Relaxed crystal structures

ZrTi5N4 (C2/m), relaxed in r2SCAN:
{"group": "C2/m", "cell": {"a": 13.031, "b": 3.064, "c": 6.177, "beta": 105.09}, "sites": [["Zr", "2a", 0, 0, 0], ["Ti", "2c", 0, 0, 0.5], ["Ti", "4i", 0.3259, 0, 0.6784], ["Ti", "4i", 0.3349, 0, 0.1485], ["N", "4i", 0.1739, 0, 0.0908], ["N", "4i", 0.4938, 0, 0.7299]]}

Ti3GaN (Cmcm), relaxed in r2SCAN:
{"group": "Cmcm", "cell": {"a": 3.089, "b": 10.613, "c": 8.263}, "sites": [["Ti", "4c", 0, 0.041, 0.25], ["Ti", "8f", 0, 0.3747, 0.0415], ["Ga", "4c", 0, 0.7471, 0.25], ["N", "4a", 0, 0, 0]]}
